Relaxed structures from a DFT study of Sc on Zr's site at the I2 stacking fault on (0001) in Zr (P63/mmc)

They can include metastable forms and reference structures, such as a clean host or a free molecule. Learned potentials proposed many of the starting structures, and made any amorphous part.

A guest at one site (ScZr119), relaxed in r2SCAN:
120
Lattice="9.7341 -5.62 0 0 11.24 0 -1.6224 -0.9367 25.819" pbc="T T T"
Zr 6.484 -3.746 2.555
Zr 1.615 -0.934 2.562
Zr 4.865 -0.941 2.556
Zr 8.112 -0.936 2.556
Zr -0.002 1.866 2.562
Zr 3.246 1.874 2.555
Zr 6.484 1.874 2.556
Zr 1.617 4.684 2.556
Zr 4.865 4.679 2.556
Zr 8.115 4.685 2.562
Zr -0.002 7.488 2.555
Zr 3.246 7.494 2.556
Zr 4.863 -2.81 5.132
Zr 8.109 -2.811 5.125
Zr -0.002 -0.001 5.149
Zr 3.243 0 5.125
Zr 6.487 -0.001 5.128
Zr 1.621 2.809 5.125
Zr 4.866 2.81 5.133
Zr 8.11 2.807 5.126
Zr -0.002 5.617 5.132
Zr 3.242 5.619 5.128
Zr 6.486 5.62 5.126
Zr 1.62 8.428 5.125
Zr 6.487 -3.753 7.712
Zr 1.629 -0.949 7.711
Zr 4.86 -0.935 7.716
Zr 8.1 -0.943 7.716
Zr -0.007 1.885 7.711
Zr 3.234 1.867 7.712
Zr 6.488 1.866 7.717
Zr 1.62 4.677 7.716
Zr 4.86 4.685 7.717
Zr 8.091 4.671 7.71
Zr -0.007 7.494 7.712
Zr 3.233 7.486 7.716
Zr 4.86 -2.814 10.298
Zr 8.104 -2.812 10.31
Sc -0.005 -0.003 10.295
Zr 3.24 -0.003 10.309
Zr 6.483 -0.004 10.305
Zr 1.618 2.808 10.309
Zr 4.861 2.807 10.299
Zr 8.106 2.805 10.31
Zr -0.007 5.616 10.298
Zr 3.238 5.616 10.305
Zr 6.482 5.617 10.31
Zr 1.617 8.424 10.31
Zr 8.116 -4.678 12.903
Zr 3.259 -1.873 12.899
Zr 6.495 -1.869 12.892
Zr 1.632 0.942 12.902
Zr 4.876 0.941 12.892
Zr 8.118 0.939 12.892
Zr 6.489 3.747 12.9
Zr 0.007 3.759 12.899
Zr 3.253 3.752 12.892
Zr 1.629 6.559 12.892
Zr 4.872 6.561 12.892
Zr 0.007 9.367 12.903
Zr 6.496 -3.743 15.479
Zr 1.629 -0.933 15.484
Zr 4.875 -0.932 15.482
Zr 8.117 -0.932 15.481
Zr 0.006 1.877 15.484
Zr 3.251 1.877 15.479
Zr 6.496 1.875 15.482
Zr 1.63 4.688 15.482
Zr 4.872 4.688 15.482
Zr 8.119 4.687 15.485
Zr 0.006 7.498 15.479
Zr 3.251 7.496 15.481
Zr 8.114 -4.682 18.069
Zr 3.247 -1.872 18.07
Zr 6.492 -1.873 18.068
Zr 1.625 0.938 18.068
Zr 4.869 0.939 18.068
Zr 8.115 0.938 18.068
Zr 0.002 3.748 18.07
Zr 3.248 3.747 18.068
Zr 6.493 3.749 18.07
Zr 1.624 6.558 18.068
Zr 4.87 6.559 18.068
Zr 0.002 9.368 18.069
Zr 6.491 -3.746 20.641
Zr 1.624 -0.936 20.642
Zr 4.869 -0.936 20.641
Zr 8.113 -0.936 20.642
Zr 0.002 1.875 20.642
Zr 3.247 1.874 20.642
Zr 6.491 1.875 20.641
Zr 1.624 4.685 20.641
Zr 4.869 4.684 20.641
Zr 8.114 4.684 20.644
Zr 0.002 7.494 20.641
Zr 3.247 7.494 20.642
Zr 8.111 -4.683 23.221
Zr 3.244 -1.872 23.221
Zr 6.487 -1.875 23.22
Zr 1.621 0.936 23.22
Zr 4.868 0.936 23.22
Zr 8.111 0.938 23.22
Zr 0.001 3.746 23.221
Zr 3.244 3.748 23.22
Zr 6.488 3.746 23.222
Zr 1.62 6.556 23.22
Zr 4.868 6.556 23.22
Zr 0 9.366 23.221
Zr 6.49 -3.747 25.797
Zr 1.622 -0.937 25.798
Zr 4.868 -0.936 25.797
Zr 8.112 -0.936 25.794
Zr 0 1.873 25.798
Zr 3.245 1.874 25.794
Zr 6.49 1.874 25.798
Zr 1.623 4.684 25.797
Zr 4.868 4.683 25.798
Zr 8.112 4.683 25.796
Zr 0 7.494 25.797
Zr 3.245 7.494 25.794

A guest at one site (ScZr119), relaxed in r2SCAN:
120
Lattice="9.7341 -5.62 0 0 11.24 0 -1.6224 -0.9367 25.819" pbc="T T T"
Zr 6.488 -3.748 2.552
Zr 1.624 -0.935 2.553
Zr 4.862 -0.935 2.553
Zr 8.11 -0.938 2.561
Zr 0.002 1.874 2.553
Zr 3.242 1.872 2.585
Zr 6.484 1.874 2.553
Zr 1.621 4.678 2.553
Zr 4.865 4.679 2.553
Zr 8.11 4.682 2.561
Zr -0.002 7.492 2.552
Zr 3.243 7.492 2.561
Zr 4.871 -2.808 5.124
Zr 8.109 -2.819 5.125
Zr 0 0 5.126
Zr 3.242 -0.021 5.138
Zr 6.484 0 5.127
Zr 1.603 2.818 5.138
Zr 4.881 2.818 5.138
Zr 8.109 2.801 5.125
Zr 0.004 5.622 5.124
Zr 3.242 5.615 5.127
Zr 6.48 5.622 5.125
Zr 1.613 8.432 5.125
Zr 6.483 -3.75 7.721
Zr 1.598 -0.945 7.719
Zr 4.878 -0.945 7.719
Zr 8.115 -0.946 7.716
Zr -0.019 1.856 7.719
Sc 3.238 1.87 7.706
Zr 6.495 1.857 7.719
Zr 1.621 4.697 7.719
Zr 4.855 4.697 7.719
Zr 8.096 4.674 7.716
Zr -0.006 7.489 7.721
Zr 3.239 7.501 7.716
Zr 4.861 -2.816 10.309
Zr 8.103 -2.814 10.308
Zr -0.006 -0.003 10.311
Zr 3.239 -0.007 10.295
Zr 6.482 -0.004 10.311
Zr 1.613 2.809 10.295
Zr 4.864 2.808 10.295
Zr 8.108 2.806 10.308
Zr -0.008 5.618 10.309
Zr 3.238 5.616 10.311
Zr 6.484 5.619 10.308
Zr 1.614 8.424 10.308
Zr 8.117 -4.68 12.897
Zr 3.251 -1.865 12.889
Zr 6.498 -1.87 12.897
Zr 1.631 0.942 12.889
Zr 4.87 0.942 12.89
Zr 8.12 0.939 12.897
Zr 0.01 3.748 12.889
Zr 3.251 3.746 12.89
Zr 6.492 3.748 12.889
Zr 1.629 6.562 12.897
Zr 4.874 6.562 12.897
Zr 0.005 9.369 12.897
Zr 6.496 -3.742 15.484
Zr 1.629 -0.931 15.479
Zr 4.874 -0.932 15.479
Zr 8.12 -0.934 15.481
Zr 0.008 1.877 15.479
Zr 3.251 1.877 15.48
Zr 6.495 1.877 15.479
Zr 1.63 4.687 15.479
Zr 4.873 4.686 15.479
Zr 8.116 4.686 15.481
Zr 0.007 7.497 15.484
Zr 3.251 7.499 15.481
Zr 8.115 -4.682 18.068
Zr 3.247 -1.872 18.068
Zr 6.491 -1.871 18.07
Zr 1.625 0.938 18.069
Zr 4.869 0.938 18.068
Zr 8.113 0.938 18.068
Zr 0.003 3.748 18.068
Zr 3.247 3.748 18.068
Zr 6.492 3.748 18.069
Zr 1.625 6.557 18.07
Zr 4.869 6.557 18.068
Zr 0.003 9.369 18.068
Zr 6.492 -3.747 20.642
Zr 1.625 -0.937 20.642
Zr 4.867 -0.934 20.641
Zr 8.116 -0.935 20.641
Zr 0.001 1.875 20.642
Zr 3.248 1.875 20.642
Zr 6.491 1.873 20.641
Zr 1.625 4.682 20.641
Zr 4.867 4.685 20.641
Zr 8.115 4.685 20.641
Zr 0 7.495 20.642
Zr 3.248 7.496 20.641
Zr 8.112 -4.683 23.222
Zr 3.244 -1.873 23.222
Zr 6.489 -1.874 23.218
Zr 1.622 0.937 23.219
Zr 4.866 0.937 23.222
Zr 8.111 0.936 23.221
Zr 0 3.746 23.222
Zr 3.245 3.746 23.222
Zr 6.49 3.747 23.217
Zr 1.622 6.556 23.218
Zr 4.867 6.556 23.221
Zr 0 9.367 23.222
Zr 6.491 -3.742 25.796
Zr 1.623 -0.928 25.802
Zr 4.871 -0.938 25.796
Zr 8.109 -0.939 25.796
Zr 0.007 1.869 25.802
Zr 3.238 1.869 25.802
Zr 6.489 1.878 25.796
Zr 1.623 4.688 25.796
Zr 4.871 4.681 25.796
Zr 8.109 4.681 25.797
Zr 0.004 7.492 25.796
Zr 3.241 7.492 25.796

A guest at one site (ScZr119), relaxed in r2SCAN:
120
Lattice="9.7341 -5.62 0 0 11.24 0 -1.6224 -0.9367 25.819" pbc="T T T"
Zr 6.487 -3.748 2.557
Zr 1.612 -0.938 2.557
Zr 4.873 -0.938 2.557
Zr 8.113 -0.94 2.557
Zr -0.006 1.865 2.557
Sc 3.243 1.872 2.558
Zr 6.492 1.865 2.557
Zr 1.624 4.689 2.557
Zr 4.862 4.689 2.557
Zr 8.106 4.68 2.557
Zr -0.002 7.492 2.557
Zr 3.243 7.496 2.557
Zr 4.867 -2.808 5.132
Zr 8.111 -2.816 5.132
Zr -0.001 0 5.134
Zr 3.242 -0.013 5.123
Zr 6.484 -0.001 5.134
Zr 1.61 2.814 5.123
Zr 4.874 2.814 5.123
Zr 8.108 2.804 5.132
Zr 0.002 5.619 5.132
Zr 3.242 5.616 5.134
Zr 6.482 5.619 5.132
Zr 1.617 8.432 5.132
Zr 6.483 -3.75 7.718
Zr 1.619 -0.938 7.72
Zr 4.857 -0.938 7.72
Zr 8.104 -0.94 7.716
Zr -0.003 1.871 7.72
Zr 3.238 1.869 7.694
Zr 6.479 1.871 7.72
Zr 1.616 4.675 7.72
Zr 4.86 4.676 7.72
Zr 8.106 4.68 7.716
Zr -0.006 7.49 7.718
Zr 3.238 7.488 7.716
Zr 4.86 -2.815 10.304
Zr 8.105 -2.812 10.304
Zr -0.008 -0.004 10.306
Zr 3.238 0 10.299
Zr 6.484 -0.004 10.306
Zr 1.619 2.804 10.299
Zr 4.857 2.804 10.299
Zr 8.106 2.807 10.304
Zr -0.008 5.616 10.304
Zr 3.238 5.618 10.306
Zr 6.484 5.616 10.304
Zr 1.617 8.425 10.304
Zr 8.118 -4.679 12.895
Zr 3.251 -1.869 12.892
Zr 6.497 -1.87 12.895
Zr 1.629 0.941 12.894
Zr 4.873 0.941 12.893
Zr 8.119 0.94 12.894
Zr 0.007 3.75 12.892
Zr 3.252 3.75 12.893
Zr 6.496 3.751 12.892
Zr 1.629 6.561 12.895
Zr 4.874 6.561 12.894
Zr 0.007 9.37 12.895
Zr 6.497 -3.744 15.482
Zr 1.629 -0.933 15.482
Zr 4.873 -0.932 15.48
Zr 8.121 -0.933 15.481
Zr 0.007 1.878 15.482
Zr 3.252 1.878 15.482
Zr 6.496 1.876 15.481
Zr 1.629 4.686 15.48
Zr 4.873 4.687 15.481
Zr 8.119 4.687 15.481
Zr 0.006 7.498 15.482
Zr 3.252 7.499 15.481
Zr 8.115 -4.682 18.07
Zr 3.247 -1.871 18.069
Zr 6.491 -1.872 18.067
Zr 1.625 0.938 18.069
Zr 4.869 0.939 18.07
Zr 8.114 0.938 18.07
Zr 0.003 3.747 18.069
Zr 3.248 3.748 18.07
Zr 6.492 3.748 18.066
Zr 1.625 6.558 18.067
Zr 4.87 6.558 18.07
Zr 0.003 9.369 18.07
Zr 6.492 -3.743 20.641
Zr 1.624 -0.929 20.646
Zr 4.871 -0.937 20.641
Zr 8.111 -0.937 20.641
Zr 0.008 1.871 20.646
Zr 3.241 1.871 20.647
Zr 6.491 1.877 20.641
Zr 1.624 4.687 20.641
Zr 4.871 4.683 20.641
Zr 8.111 4.683 20.641
Zr 0.005 7.494 20.641
Zr 3.244 7.493 20.641
Zr 8.115 -4.682 23.218
Zr 3.241 -1.872 23.217
Zr 6.488 -1.873 23.223
Zr 1.622 0.936 23.245
Zr 4.863 0.938 23.218
Zr 8.111 0.937 23.218
Zr 0 3.743 23.217
Zr 3.244 3.743 23.218
Zr 6.489 3.746 23.223
Zr 1.622 6.556 23.223
Zr 4.867 6.556 23.218
Zr 0.003 9.369 23.218
Zr 6.491 -3.751 25.794
Zr 3.248 -3.743 25.794
Zr -1.621 -0.936 25.793
Zr 1.622 -0.948 25.803
Zr 4.864 -0.936 25.793
Zr -0.01 1.879 25.803
Zr 3.255 1.879 25.803
Zr 6.488 1.868 25.795
Zr -1.618 4.684 25.794
Zr 1.622 4.681 25.793
Zr 4.862 4.684 25.795
Zr -0.003 7.497 25.794

A guest at one site (ScZr119), relaxed in r2SCAN:
120
Lattice="9.7341 -5.62 0 0 11.24 0 -1.6224 -0.9367 25.819" pbc="T T T"
Zr 6.49 -3.749 2.561
Zr 1.632 -0.944 2.551
Zr 4.864 -0.933 2.56
Zr 8.107 -0.941 2.56
Zr -0.001 1.885 2.551
Zr 3.241 1.871 2.561
Zr 6.493 1.872 2.559
Zr 1.624 4.678 2.56
Zr 4.867 4.687 2.559
Zr 8.099 4.676 2.55
Zr -0.001 7.495 2.561
Zr 3.238 7.492 2.56
Zr 4.865 -2.812 5.127
Zr 8.112 -2.814 5.132
Zr -0.002 -0.001 5.105
Zr 3.239 -0.003 5.132
Zr 6.487 -0.001 5.132
Zr 1.617 2.806 5.132
Zr 4.864 2.808 5.127
Zr 8.11 2.812 5.132
Zr -0.003 5.619 5.127
Zr 3.242 5.618 5.132
Zr 6.49 5.617 5.132
Zr 1.619 8.432 5.132
Zr 6.48 -3.749 7.718
Zr 1.61 -0.937 7.712
Zr 4.861 -0.944 7.718
Zr 8.108 -0.939 7.717
Zr -0.006 1.862 7.712
Zr 3.242 1.872 7.718
Zr 6.479 1.871 7.717
Zr 1.613 4.681 7.718
Zr 4.86 4.676 7.717
Zr 8.112 4.683 7.711
Zr -0.007 7.486 7.718
Zr 3.241 7.491 7.717
Zr 4.861 -2.814 10.307
Zr 8.106 -2.814 10.303
Zr -0.007 -0.004 10.305
Zr 3.238 -0.004 10.303
Zr 6.483 -0.004 10.303
Zr 1.615 2.806 10.303
Zr 4.86 2.806 10.307
Zr 8.105 2.806 10.303
Zr -0.007 5.617 10.307
Zr 3.238 5.616 10.303
Zr 6.483 5.616 10.303
Zr 1.616 8.427 10.303
Zr 8.118 -4.679 12.894
Zr 3.251 -1.869 12.894
Zr 6.496 -1.87 12.894
Zr 1.628 0.94 12.893
Zr 4.874 0.939 12.894
Zr 8.117 0.942 12.894
Zr 0.007 3.75 12.894
Zr 3.25 3.751 12.894
Zr 6.496 3.75 12.895
Zr 1.629 6.561 12.894
Zr 4.874 6.559 12.894
Zr 0.007 9.37 12.894
Zr 6.497 -3.743 15.482
Zr 1.628 -0.933 15.482
Zr 4.874 -0.932 15.482
Zr 8.119 -0.933 15.479
Zr 0.006 1.877 15.482
Zr 3.251 1.877 15.479
Zr 6.495 1.877 15.482
Zr 1.629 4.687 15.482
Zr 4.873 4.687 15.482
Zr 8.118 4.687 15.481
Zr 0.007 7.498 15.482
Zr 3.252 7.497 15.479
Zr 8.115 -4.689 18.074
Zr 3.246 -1.875 18.068
Zr 6.495 -1.871 18.068
Zr 1.628 0.94 18.068
Zr 4.867 0.94 18.069
Zr 8.114 0.935 18.068
Zr -0.001 3.749 18.068
Zr 3.248 3.744 18.069
Zr 6.498 3.752 18.074
Zr 1.627 6.56 18.068
Zr 4.867 6.56 18.068
Zr -0.004 9.372 18.074
Zr 6.495 -3.748 20.638
Zr 1.621 -0.937 20.639
Zr 4.869 -0.936 20.639
Zr 8.114 -0.935 20.644
Zr -0.001 1.872 20.639
Zr 3.246 1.874 20.644
Zr 6.492 1.878 20.639
Zr 1.624 4.685 20.639
Zr 4.872 4.683 20.639
Zr 0.002 7.498 20.638
Zr 3.247 7.494 20.644
Zr 8.114 4.685 20.667
Zr 8.111 -4.671 23.228
Zr 3.243 -1.868 23.218
Zr 6.486 -1.877 23.218
Zr 1.619 0.935 23.217
Zr 4.872 0.935 23.218
Zr 8.112 0.94 23.217
Zr 0.004 3.743 23.218
Zr 6.478 3.74 23.227
Zr 3.246 3.752 23.218
Zr 1.617 6.555 23.218
Zr 4.87 6.555 23.217
Zr 0.011 9.36 23.228
Zr 6.482 -3.746 25.797
Zr 1.627 -0.93 25.797
Zr 4.867 -0.937 25.797
Zr 8.112 -0.941 25.796
Zr 0.008 1.874 25.797
Zr 3.249 1.876 25.796
Zr 6.493 1.866 25.797
Zr 1.622 4.684 25.797
Zr 4.863 4.69 25.797
Sc 8.112 4.683 25.796
Zr -0.003 7.486 25.797
Zr 3.241 7.496 25.796
